Relaxed structures from a DFT study of these cases:
- Mg on Zr's site in Al3Zr (I4/mmm)
- Mg on Al's site in Al3Zr (I4/mmm)

They can include metastable forms and reference structures, such as a clean host or a free molecule. Learned potentials proposed many of the starting structures, and made any amorphous part.

A periodic cell (Al150MgZr49), relaxed in r2SCAN:
200
Lattice="10.0055 -10.0055 -8.6106 10.0055 10.0055 8.6106 -10.0055 -10.0055 8.6106" pbc="T T T"
Al 8.004 -8.004 -6.453
Al 6.001 -12.007 -4.314
Al 8.004 -10.003 -4.314
Al 6.005 -8.005 -4.306
Al 10.003 -8.005 -4.306
Al 8.004 -6.004 -4.304
Al 12.002 -6.007 -4.303
Al 6.011 -10.013 -2.154
Al 6.005 -6.005 -2.161
Al 10.004 -6.005 -2.161
Zr 3.999 -12.007 -2.052
Zr 8.004 -8.001 -2.052
Zr 4.009 -8.011 -2.038
Zr 4.007 -4.005 -2.042
Zr 8.004 -4.003 -2.045
Zr 12.002 -4.005 -2.042
Al 2.003 -16.005 0
Al 0.002 -14.006 0
Al 4.011 -14 0.003
Al 2.003 -12.007 -0.002
Al 6.032 -12.007 0.008
Al 0.002 -10.007 0
Al 4.011 -10.013 0.003
Al 8.004 -10.034 0.008
Al 2.003 -8.008 0
Al 6.011 -8.013 0.003
Al 9.998 -8.013 0.003
Al 4.006 -6.005 0
Al 8.004 -6.005 -0.002
Al 12.003 -6.005 0
Al 2.003 -4.002 -0.002
Al 6.005 -4.005 0
Al 10.004 -4.005 0
Al 14.006 -4.002 -0.002
Al 4.005 -2.001 0
Al 8.004 -2.001 0.001
Al 12.004 -2.001 0
Al 16.01 -2.001 -0.006
Zr -0.001 -16.009 2.044
Zr 0.004 -12.007 2.045
Zr 4.006 -12.007 2.048
Zr -0.001 -8.004 2.044
Zr 3.999 -8.001 2.043
Zr 8.004 -8.008 2.048
Zr -0.001 -4.002 2.038
Zr 4.002 -4.002 2.044
Zr 8.004 -4.006 2.045
Zr 12.007 -4.002 2.044
Zr -0.001 -0.001 2.038
Zr 4.002 -0.001 2.044
Zr 8.004 0.004 2.045
Zr 12.007 -0.001 2.044
Zr 16.009 -0.001 2.038
Al 6.006 -10.009 2.136
Al -2.001 -14.006 2.163
Al 2.002 -14.009 2.165
Al -2.001 -10.007 2.163
Al 2.002 -10.004 2.165
Al -2.001 -6.004 2.157
Al 2.001 -6.003 2.162
Al 6.002 -6.004 2.165
Al 10.007 -6.004 2.165
Al -2.001 -2.001 2.151
Al 2.002 -2.001 2.157
Al 6.005 -2.001 2.163
Al 10.004 -2.001 2.163
Al 14.007 -2.001 2.157
Al 2.001 2.001 2.162
Al 6.002 2.002 2.165
Al 10.007 2.002 2.165
Al 14.008 2.001 2.162
Al -4.002 -14.008 4.307
Al 0 -14.008 4.307
Al 3.998 -14.019 4.303
Al -2.001 -12.007 4.307
Al 2.004 -12.007 4.31
Al 5.962 -12.007 4.317
Al -4.002 -10.005 4.307
Al 0 -10.005 4.307
Al 3.998 -9.994 4.303
Al 8.004 -9.964 4.317
Al -2.001 -8.003 4.307
Al 1.997 -8.001 4.308
Al 5.992 -8 4.303
Al 10.017 -8 4.303
Al -4 -6.002 4.305
Al -0.002 -6.002 4.305
Al 3.999 -5.999 4.308
Al 8.004 -6.007 4.31
Al 12.01 -5.999 4.308
Al -2.001 -4.005 4.297
Al 2 -4 4.305
Al 6.002 -4.002 4.307
Al 10.006 -4.002 4.307
Al 14.009 -4 4.305
Al 0.003 -2.001 4.297
Al 4.001 -2.001 4.307
Al 8.004 -2.001 4.307
Al 12.008 -2.001 4.307
Al 2 -0.002 4.305
Al 6.002 0 4.307
Al 10.006 0 4.307
Al 14.009 -0.002 4.305
Al 3.999 1.997 4.308
Al 8.004 2.004 4.31
Al 12.01 1.997 4.308
Al 5.992 3.998 4.303
Al 10.017 3.998 4.303
Al 14.012 3.999 4.308
Al 3.996 -12.007 6.447
Al 8.004 -7.998 6.447
Al 8.004 3.996 6.447
Al -4.001 -12.007 6.45
Al -0.001 -12.007 6.45
Al -4.001 -8.003 6.45
Al -0.002 -8.003 6.45
Al 4 -8.002 6.455
Al -3.995 -3.995 6.456
Al -0.008 -3.995 6.456
Al 4.001 -4.001 6.45
Al 8.004 -4.001 6.45
Al 12.008 -4.001 6.45
Zr -2.001 -2.001 6.543
Al -0.008 -0.008 6.456
Al 4.001 -0.002 6.45
Al 8.004 -0.001 6.45
Al 12.008 -0.002 6.45
Al 4 4 6.455
Al 12.009 4 6.455
Zr -5.999 -10.002 6.568
Zr -2.001 -10.005 6.566
Zr 1.997 -10.002 6.568
Zr 6.002 -10.005 6.557
Zr -5.996 -5.996 6.573
Zr -2.001 -6.007 6.558
Zr 1.994 -5.996 6.573
Zr 6 -5.999 6.568
Zr 10.009 -5.999 6.568
Zr 2.004 -2.001 6.558
Zr 6.003 -2.001 6.566
Zr 10.006 -2.001 6.566
Zr 1.994 1.994 6.573
Zr 6 1.997 6.568
Zr 10.009 1.997 6.568
Zr 6.002 6.002 6.557
Zr 10.006 6.002 6.557
Al -8.003 -10.006 8.608
Al -4.001 -10.003 8.611
Al -0.001 -10.003 8.611
Al 4.001 -10.006 8.608
Al 8.004 -10.006 8.605
Al -5.999 -8.003 8.611
Al -2.001 -8.002 8.609
Al 1.997 -8.003 8.611
Al 6.004 -8.003 8.608
Al 10.005 -8.003 8.608
Al -3.995 -5.995 8.614
Al -0.008 -5.995 8.614
Al 4.001 -5.999 8.611
Al 8.004 -6.001 8.611
Al -2.001 -3.974 8.619
Al 1.993 -3.995 8.614
Al 6.001 -4.001 8.611
Al -0.028 -2.001 8.619
Al 4 -2.001 8.609
Al 8.004 -2.001 8.611
Al 1.993 -0.008 8.614
Al 6.001 -0.001 8.611
Al 4.001 1.997 8.611
Al 8.004 1.998 8.611
Al 6.004 4.001 8.608
Al 10.005 4.001 8.608
Al 8.004 6.004 8.605
Al 10.004 8.004 8.605
Zr 6.004 6.004 10.649
Zr -6.007 -6.007 10.654
Zr -2.001 -5.999 10.659
Zr 2.004 -6.007 10.654
Zr 6.004 -6.004 10.655
Al -3.999 -3.999 10.746
Al -0.003 -3.999 10.746
Zr 1.997 -2.001 10.659
Zr 5.999 -2.001 10.656
Al -0.003 -0.003 10.746
Zr 2.004 2.004 10.654
Zr 6.004 2.002 10.655
Al 4.001 -4.004 10.776
Mg -2.001 -2.001 10.808
Al 4.001 0.001 10.776
Al 4.002 4.002 10.773
Al -2.001 -4.043 12.928
Al 2.005 -4.013 12.913
Al 0.041 -2.001 12.928
Al 3.999 -2.001 12.921
Al 2.005 0.011 12.913
Al 4.007 2.004 12.918
Al -2.001 -2.001 15.028
Al 2.007 -2.001 15.058
Al 2.004 2.004 15.065
Zr 0.001 0.001 15.168

A periodic cell (Al149MgZr50), relaxed in r2SCAN:
200
Lattice="10.0055 -10.0055 -8.6106 10.0055 10.0055 8.6106 -10.0055 -10.0055 8.6106" pbc="T T T"
Al 8.004 -11.997 -6.434
Al 8.004 -8.014 -6.434
Al 6.002 -12.006 -4.302
Al 8.004 -10.005 -4.302
Al 6.002 -8.005 -4.302
Al 10.007 -8.005 -4.302
Al 8.004 -6.004 -4.305
Al 12.008 -6.003 -4.305
Al 6.003 -10.005 -2.162
Al 6.004 -6.004 -2.164
Al 10.004 -6.004 -2.164
Zr 4.001 -12.008 -2.042
Zr 4.001 -8.003 -2.042
Zr 8.004 -8.004 -2.039
Zr 4.006 -4.004 -2.045
Zr 8.004 -4.002 -2.044
Zr 12.003 -4.004 -2.045
Al 0.033 -18.013 0
Al 2.003 -16.009 0
Al 4.002 -14.008 0
Al 1.999 -12.007 0
Al 6.002 -12.006 0
Al 0 -10.005 0
Al 4 -10.005 0
Al 8.004 -10.005 0
Al 1.999 -8.004 0
Al 6.002 -8.005 0
Al 10.007 -8.005 0
Al 4.002 -6.003 0
Al 8.004 -6.002 0
Al 12.007 -6.003 0
Al 2.003 -4.002 0
Al 6.004 -4.002 0
Al 10.005 -4.002 0
Al 14.006 -4.002 0
Al 0.033 -1.998 0
Al 4.004 -2.001 0
Al 8.004 -2 0
Al 12.005 -2.001 0
Al 15.976 -1.998 0
Al 2.001 0 0
Al 6.005 0 0
Al 10.004 0 0
Al 14.007 0 0
Mg 18.01 0 0
Zr 0.001 -16.008 2.046
Zr -0.001 -12.007 2.044
Zr 4.001 -12.008 2.042
Zr -0.001 -8.004 2.044
Zr 4.001 -8.003 2.042
Zr 8.004 -8.004 2.039
Zr 0.001 -4.003 2.046
Zr 4.006 -4.004 2.045
Zr 8.004 -4.002 2.044
Zr 12.003 -4.004 2.045
Zr 4.008 0 2.046
Zr 8.004 0 2.046
Zr 12.001 0 2.046
Zr 0.034 0 2.078
Zr 15.974 0 2.078
Al -2.001 -14.009 2.16
Al 2 -14.009 2.161
Al -2.001 -10.005 2.162
Al 2 -10.005 2.162
Al 6.003 -10.005 2.162
Al -2.001 -6.002 2.16
Al 2 -6.002 2.161
Al 6.004 -6.004 2.164
Al 10.004 -6.004 2.164
Al 2.01 -2.006 2.161
Al 6.005 -2.001 2.162
Al 10.004 -2.001 2.162
Al 13.999 -2.006 2.161
Al 2.01 2.006 2.161
Al 6.005 2.001 2.162
Al 10.004 2.001 2.162
Al 13.999 2.006 2.161
Al -4.001 -14.009 4.304
Al -0.001 -14.009 4.304
Al 4.001 -14.008 4.305
Al -2.001 -12.007 4.304
Al 1.998 -12.007 4.304
Al 6.002 -12.006 4.302
Al -4 -10.005 4.304
Al -0.002 -10.005 4.304
Al 3.996 -10.005 4.304
Al 8.004 -10.005 4.302
Al -2.001 -8.004 4.304
Al 1.998 -8.004 4.304
Al 6.002 -8.005 4.302
Al 10.007 -8.005 4.302
Al -4.001 -6.002 4.304
Al -0.001 -6.002 4.304
Al 4.001 -6.003 4.305
Al 8.004 -6.004 4.305
Al 12.008 -6.003 4.305
Al -2.001 -4.001 4.306
Al 2.002 -4.002 4.305
Al 6.004 -4.004 4.306
Al 10.005 -4.004 4.306
Al 14.007 -4.002 4.305
Al 0.002 -2.001 4.308
Al 4.006 -2.001 4.307
Al 8.004 -2.002 4.307
Al 12.003 -2.001 4.307
Al 2.007 0 4.306
Al 6.005 0 4.307
Al 10.003 0 4.307
Al 14.002 0 4.306
Al 4.006 2.001 4.307
Al 8.004 2.002 4.307
Al 12.003 2.001 4.307
Al 6.004 4.004 4.306
Al 10.005 4.004 4.306
Al 14.007 4.002 4.305
Al -4.001 -12.007 6.448
Al -0.002 -12.007 6.448
Al 3.993 -12.011 6.45
Al 8.004 -11.997 6.434
Al -4.001 -8.004 6.448
Al -0.002 -8.004 6.448
Al 3.993 -8 6.45
Al 8.004 -8.014 6.434
Al -4.001 -4.001 6.447
Al -0.001 -4.001 6.447
Al 4.003 -4.003 6.45
Al 12.006 -4.003 6.45
Al 0 0 6.449
Al 4.003 0 6.449
Al 8.004 0 6.449
Al 12.006 0 6.449
Al 4.003 4.003 6.45
Al 12.006 4.003 6.45
Zr 5.969 -10.005 6.532
Al 8.004 -4.003 6.451
Al 8.004 4.003 6.451
Zr -5.997 -10.005 6.564
Zr -2.001 -10.005 6.565
Zr 1.995 -10.005 6.564
Zr -6 -6.001 6.565
Zr -2.001 -6.004 6.567
Zr 1.997 -6.001 6.565
Zr 6.003 -6.003 6.565
Zr 10.006 -6.003 6.565
Zr -2.001 -2.002 6.571
Zr 2.003 -2.002 6.568
Zr 6.004 -2.001 6.566
Zr 10.005 -2.001 6.566
Zr 2.003 2.002 6.568
Zr 6.004 2.001 6.566
Zr 10.005 2.001 6.566
Zr 6.003 6.003 6.565
Zr 10.006 6.003 6.565
Al -6.001 -8.004 8.611
Al -2.001 -8.005 8.611
Al 1.999 -8.004 8.611
Al 5.97 -8.007 8.611
Al -4.001 -6.004 8.611
Al -0.001 -6.004 8.611
Al 4 -6.003 8.611
Al 8.004 -6.016 8.611
Al -2.001 -4.003 8.611
Al 2.001 -4.002 8.611
Al 6.005 -4.004 8.611
Al 10.003 -4.004 8.611
Al 0.001 -2.001 8.611
Al 4.004 -2.002 8.611
Al 8.004 -2.001 8.611
Al 2.004 0 8.611
Al 6.003 0 8.611
Al 4.004 2.002 8.611
Al 8.004 2.001 8.611
Al 6.005 4.004 8.611
Al 10.003 4.004 8.611
Al 8.004 6.016 8.611
Zr -2.001 -2.002 10.65
Zr -6 -6.001 10.656
Zr -2.001 -6.004 10.654
Zr 1.997 -6.001 10.656
Zr 6.003 -6.003 10.657
Zr 2.003 -2.002 10.653
Zr 6.004 -2.001 10.655
Zr 2.003 2.002 10.653
Zr 6.004 2.001 10.655
Zr 6.003 6.003 10.657
Al -4.001 -4.001 10.775
Al -0.001 -4.001 10.775
Al 4.003 -4.003 10.772
Al 0 0 10.772
Al 4.003 0 10.772
Al 4.003 4.003 10.772
Al -2.001 -4.001 12.915
Al 2.002 -4.002 12.916
Al 0.002 -2.001 12.913
Al 4.006 -2.001 12.914
Al 2.007 0 12.915
Al 4.006 2.001 12.914
Al 2.01 -2.006 15.06
Zr 0.034 0 15.143
Al 2.01 2.006 15.06

A periodic cell (Al149MgZr50), relaxed in r2SCAN:
200
Lattice="10.0055 -10.0055 -8.6106 10.0055 10.0055 8.6106 -10.0055 -10.0055 8.6106" pbc="T T T"
Al 8.005 -8.004 -6.446
Al 6.003 -12.007 -4.306
Al 8.005 -10.006 -4.305
Al 6.004 -8.005 -4.305
Al 10.005 -8.004 -4.305
Al 8.004 -6.002 -4.305
Al 12.007 -6.002 -4.305
Al 6.003 -10.006 -2.165
Al 6.004 -6.003 -2.161
Al 10.005 -6.002 -2.162
Zr 4.001 -12.007 -2.046
Zr 4.003 -8.006 -2.045
Zr 8.004 -8.004 -2.045
Zr 4.008 -4.003 -2.039
Zr 8.005 -4.002 -2.045
Zr 12.006 -4.002 -2.045
Zr 16.003 -4.003 -2.039
Al 0 -18.004 0.007
Al 2.001 -16.005 0
Al 0 -14.007 0
Al 3.999 -14.008 0
Al 2 -12.007 0
Al 5.997 -12.007 -0.007
Al 0 -10.007 0
Al 3.999 -10.005 0
Al 8.004 -10.002 -0.005
Al 2.001 -8.008 0
Al 6.002 -8.002 -0.001
Al 10.005 -8.001 -0.002
Al 0 -6.009 0.007
Al 4.004 -6.005 0.001
Al 8.004 -6.001 -0.001
Al 12.007 -6.001 -0.001
Al 2.005 -4.002 0.005
Al 6.005 -4.003 0.001
Al 10.005 -4.001 0
Al 14.005 -4.003 0.001
Al 0 -2.001 0.003
Al 4.006 -2.001 0.002
Al 8.005 -2.001 0
Al 12.006 -2.001 0
Al 16.005 -2.001 0.002
Al 2.005 0 0.005
Al 6.005 0.001 0.001
Al 10.005 -0.001 0
Al 14.005 0.001 0.001
Al 18.006 0 0.005
Zr 0 -16.008 2.046
Zr 0 -12.007 2.045
Zr 4.001 -12.007 2.045
Zr 7.975 -12.007 2.013
Zr 0 -8.005 2.046
Zr 4 -8.003 2.045
Zr 8.003 -7.998 2.039
Zr 12.008 -7.998 2.039
Zr 0 -4.003 2.046
Zr 4.003 -4.002 2.045
Zr 8.005 -4.002 2.045
Zr 12.006 -4.002 2.045
Zr 0 0 2.046
Zr 4.003 0 2.045
Zr 8.005 -0.001 2.045
Zr 12.006 -0.001 2.045
Zr 16.008 0 2.045
Al -2.001 -14.007 2.162
Al 2.001 -14.007 2.162
Al -2.001 -10.006 2.162
Al 2.001 -10.006 2.162
Al 5.998 -10 2.158
Al -2.001 -6.004 2.165
Al 2.001 -6.004 2.165
Al 6.003 -6.002 2.161
Al 10.005 -6.002 2.164
Al -2.001 -2.001 2.163
Al 2.001 -2.001 2.163
Al 6.004 -2.001 2.162
Al 10.005 -2.001 2.161
Al 14.007 -2.001 2.162
Al 2.001 2.002 2.165
Al 6.003 2 2.161
Al 10.005 2 2.164
Al 14.008 2 2.161
Al -4.002 -14.006 4.305
Al 0 -14.007 4.306
Al 4.002 -14.006 4.305
Al -2.001 -12.007 4.305
Al 2.001 -12.007 4.305
Al 6.018 -12.007 4.305
Al -4.002 -10.008 4.305
Al 0 -10.006 4.306
Al 4.002 -10.008 4.305
Al 7.982 -9.983 4.305
Al -2.001 -8.006 4.306
Al 2.001 -8.006 4.306
Al 6.002 -8.003 4.305
Al 10.005 -8.019 4.306
Al -4.002 -6.003 4.305
Al 0 -6.004 4.306
Al 4.002 -6.003 4.305
Al 8.006 -6.003 4.305
Al 12.004 -6.003 4.305
Al -2.001 -4.002 4.305
Al 2.001 -4.002 4.305
Al 6.005 -4.002 4.305
Al 10.005 -4.002 4.306
Al 14.006 -4.002 4.305
Al 0 -2.001 4.305
Al 4.003 -2.001 4.305
Al 8.005 -2.001 4.305
Al 12.006 -2.001 4.305
Al 2.001 0 4.305
Al 6.005 0 4.305
Al 10.005 0 4.306
Al 14.006 0 4.305
Al 4.002 2 4.305
Al 8.006 2.001 4.305
Al 12.004 2.001 4.305
Al 6.002 4 4.305
Al 10.005 4.017 4.306
Al 14.009 4 4.305
Al -4.001 -12.007 6.447
Al 0 -12.007 6.449
Al 4.001 -12.007 6.447
Al -4.001 -8.004 6.45
Al 0 -8.005 6.449
Al 4.001 -8.004 6.45
Al -4.003 -4.002 6.446
Al 0 -4.002 6.448
Al 4.003 -4.002 6.446
Al 8.005 -4.002 6.449
Al 12.006 -4.002 6.449
Al 0 0 6.448
Al 4.003 0 6.446
Al 8.005 0 6.449
Al 12.006 0 6.449
Al 4.001 4.002 6.45
Al 7.998 -7.999 6.453
Al 7.998 3.997 6.453
Al 12.012 3.997 6.453
Zr -5.997 -10.005 6.571
Zr -2.001 -10.006 6.565
Zr 2.001 -10.006 6.565
Zr 5.997 -10.005 6.571
Zr 10.005 -9.976 6.598
Zr -6.002 -6.001 6.566
Zr -2.001 -6.004 6.565
Zr 2.001 -6.004 6.565
Zr 6.002 -6.001 6.566
Zr 10.005 -6.002 6.566
Zr -2.002 -2.001 6.565
Zr 2.002 -2.001 6.565
Zr 6.004 -2.001 6.565
Zr 10.005 -2.001 6.565
Zr 2.001 2.002 6.565
Zr 6.002 1.999 6.566
Zr 10.005 2 6.566
Zr 10.005 5.974 6.598
Al -6.001 -8.003 8.612
Al -2.002 -8.007 8.61
Al 2.002 -8.007 8.61
Al 6.001 -8.003 8.612
Al -4.003 -6.005 8.61
Al 0 -6.007 8.608
Al 4.003 -6.005 8.61
Al 8.004 -6 8.611
Al -2.001 -4.006 8.606
Al 2.001 -4.006 8.606
Al 6.007 -4.002 8.61
Al 0 -2.001 8.607
Al 4.008 -2.001 8.604
Al 8.005 -2.001 8.61
Al 2.001 0.004 8.606
Al 6.007 0 8.61
Al 4.003 2.003 8.61
Al 8.004 1.998 8.611
Al 6.001 4.001 8.612
Al 8.001 6.003 8.615
Zr 2.03 -2.001 10.624
Zr -6.005 -6.004 10.656
Zr -2.002 -6.009 10.65
Zr 2.002 -6.009 10.65
Zr 6.005 -6.004 10.656
Zr 6.004 -2.001 10.655
Zr 6.005 2.002 10.656
Zr 6.003 6.003 10.656
Al -4.008 -4.008 10.768
Al 0 -3.998 10.769
Al 4.008 -4.008 10.768
Al 0 -0.004 10.769
Al 4.008 0.006 10.768
Al 4.002 4.003 10.772
Al -2.023 -4.024 12.916
Al 2.023 -4.024 12.916
Mg 0 -2.001 12.916
Al 3.987 -2.001 12.916
Al 2.023 0.022 12.916
Al 4.004 2.003 12.916
Al -1.997 -2.001 15.062
Al 1.997 -2.001 15.062
Al 2.007 2.007 15.063

A periodic cell (Al149MgZr50), relaxed in r2SCAN:
200
Lattice="10.0055 -10.0055 -8.6106 10.0055 10.0055 8.6106 -10.0055 -10.0055 8.6106" pbc="T T T"
Al 8.004 -8.003 -6.455
Al 6.004 -12.007 -4.309
Al 8.004 -10.007 -4.309
Al 6.005 -8.006 -4.307
Al 10.004 -8.006 -4.307
Al 8.004 -6.004 -4.306
Al 12.003 -6.006 -4.305
Al 6.006 -10.008 -2.162
Al 6.005 -6.005 -2.161
Al 10.004 -6.005 -2.161
Zr 4.003 -12.007 -2.045
Zr 4.007 -8.009 -2.044
Zr 8.004 -8.006 -2.045
Zr 4.006 -4.002 -2.045
Zr 8.004 -4.003 -2.046
Zr 12.002 -4.002 -2.045
Al 0.006 -18.002 0.003
Al 2.003 -16.004 0
Al 0 -14.006 0
Al 4.003 -14.006 0.001
Al 2.001 -12.007 -0.001
Al 6.004 -12.007 0.001
Al 0 -10.007 0
Al 4.003 -10.007 0.001
Al 8.004 -10.006 0.001
Al 2.003 -8.009 0
Al 6.005 -8.005 0.001
Al 10.004 -8.005 0.001
Al 0.006 -6.012 0.003
Al 4.007 -6.005 0
Al 8.004 -6.003 -0.001
Al 12.002 -6.005 0
Al 2.009 -4.008 0.003
Al 6.005 -4.002 0
Al 10.004 -4.002 0
Al 13.999 -4.008 0.003
Al 4.006 -2.001 -0.001
Al 8.004 -2.001 -0.001
Al 12.003 -2.001 -0.001
Al 15.998 -2.001 -0.017
Al 6.005 0 0
Al 10.004 0 0
Zr 0 -16.007 2.045
Zr -0.001 -12.007 2.044
Zr 4.001 -12.007 2.045
Zr 0 -8.006 2.045
Zr 4.001 -8.003 2.044
Zr 8.004 -8.003 2.045
Zr -0.001 -4.001 2.039
Zr 4.004 -4.002 2.045
Zr 8.004 -4.001 2.044
Zr 12.005 -4.002 2.045
Zr -0.001 -0.001 2.039
Zr 4.004 0 2.045
Zr 8.004 -0.001 2.044
Zr 12.005 0 2.045
Zr 16.01 -0.001 2.039
Al -2.001 -14.007 2.161
Al 2.001 -14.007 2.164
Al -2.001 -10.006 2.161
Al 2.001 -10.006 2.164
Al 6.002 -10.004 2.166
Al -2.001 -6.004 2.155
Al 2.001 -6.003 2.161
Al 6.004 -6.003 2.164
Al 10.005 -6.003 2.164
Al -2.001 -2.001 2.151
Al 2.002 -2.001 2.155
Al 6.004 -2.001 2.161
Al 10.005 -2.001 2.161
Al 14.007 -2.001 2.155
Al 2.001 2.001 2.161
Al 6.004 2.001 2.164
Al 10.005 2.001 2.164
Al 14.008 2.001 2.161
Al -4.001 -14.008 4.305
Al -0.001 -14.008 4.305
Al 3.994 -14.013 4.306
Al -2.001 -12.007 4.305
Al 1.998 -12.007 4.306
Al 5.981 -12.007 4.303
Al -4.001 -10.006 4.305
Al -0.001 -10.006 4.305
Al 3.994 -10 4.306
Al 8.004 -9.983 4.303
Al -2.001 -8.003 4.304
Al 1.997 -8.002 4.305
Al 5.998 -7.996 4.306
Al 10.011 -7.996 4.306
Al -4 -6.001 4.303
Al -0.002 -6.001 4.303
Al 3.999 -5.999 4.305
Al 8.004 -6 4.306
Al 12.009 -5.999 4.305
Al -2.001 -4.001 4.302
Al 1.999 -4 4.303
Al 6.003 -4.001 4.305
Al 10.005 -4.001 4.305
Al 14.01 -4 4.303
Al -0.001 -2.001 4.302
Al 4.001 -2.001 4.304
Al 8.004 -2.001 4.305
Al 12.008 -2.001 4.304
Al 1.999 -0.002 4.303
Al 6.003 -0.001 4.305
Al 10.005 -0.001 4.305
Al 14.01 -0.002 4.303
Al 3.999 1.997 4.305
Al 8.004 1.998 4.306
Al 12.009 1.997 4.305
Al 5.998 3.994 4.306
Al 10.011 3.994 4.306
Al 14.012 3.999 4.305
Al -4 -12.007 6.449
Al -0.002 -12.007 6.449
Al -4 -8.003 6.449
Al -0.002 -8.003 6.449
Al -4 -4 6.448
Al -0.002 -4 6.448
Al 4.001 -4 6.449
Al 8.004 -4 6.449
Al 12.008 -4 6.449
Al -0.002 -0.002 6.448
Al 4.001 -0.002 6.449
Al 8.004 -0.002 6.449
Al 12.008 -0.002 6.449
Al 4.007 -12.007 6.45
Al 3.99 -7.992 6.455
Al 8.004 -8.01 6.45
Al 3.99 3.99 6.455
Al 8.004 4.007 6.45
Al 12.019 3.99 6.455
Zr -5.999 -10.005 6.566
Zr -2.001 -10.005 6.565
Zr 1.997 -10.005 6.566
Zr 5.961 -9.963 6.569
Zr -5.999 -5.999 6.566
Zr -2.001 -6.002 6.566
Zr 1.996 -5.999 6.566
Zr 6.003 -5.999 6.566
Zr 10.006 -5.999 6.566
Zr -2.001 -2.001 6.566
Zr 2 -2.001 6.566
Zr 6.003 -2.001 6.565
Zr 10.006 -2.001 6.565
Zr 1.996 1.996 6.566
Zr 6.003 1.997 6.566
Zr 10.006 1.997 6.566
Zr 5.961 5.961 6.569
Zr 10.048 5.961 6.569
Al -7.996 -10 8.613
Al 3.994 -10 8.613
Al 8.004 -9.995 8.593
Al -5.999 -8.002 8.611
Al -2.001 -8.005 8.61
Al 1.996 -8.002 8.611
Al 5.997 -7.996 8.613
Al -4.001 -6.002 8.612
Al -0.001 -6.002 8.612
Al 4 -5.999 8.611
Al 8.004 -6 8.61
Al -2.001 -4.001 8.612
Al 2 -4.001 8.612
Al 6.003 -4.001 8.61
Al -0.001 -2.001 8.612
Al 4.002 -2.001 8.61
Al 8.004 -2.001 8.609
Al 2 -0.001 8.612
Al 6.003 -0.001 8.61
Al 4 1.996 8.611
Al 8.004 1.997 8.61
Al 5.997 3.994 8.613
Al 8.004 5.992 8.593
Al 10.016 8.004 8.593
Zr -6.004 -6.004 10.655
Zr -2.001 -6.005 10.656
Zr 2.002 -6.004 10.655
Zr 6.003 -6.001 10.656
Zr -2.001 -2.001 10.659
Zr 2.003 -2.001 10.656
Zr 6.004 -2.001 10.655
Zr 2.002 2.002 10.655
Zr 6.003 1.999 10.656
Zr 6.004 6.004 10.65
Al -4.003 -4.003 10.777
Al 0.001 -4.003 10.777
Al 4.003 -4.002 10.774
Al 0.001 0.001 10.777
Al 4.003 0 10.774
Al 4.002 4.002 10.772
Al -2.001 -4.024 12.913
Al 2.01 -4.008 12.917
Al 0.022 -2.001 12.913
Al 4.006 -2.001 12.916
Al 2.01 0.006 12.917
Al 4.006 2.004 12.916
Mg -2.001 -2.001 14.996
Al 1.996 -2.001 15.061
Al 2.013 2.013 15.066
Zr 0.042 0.042 15.18
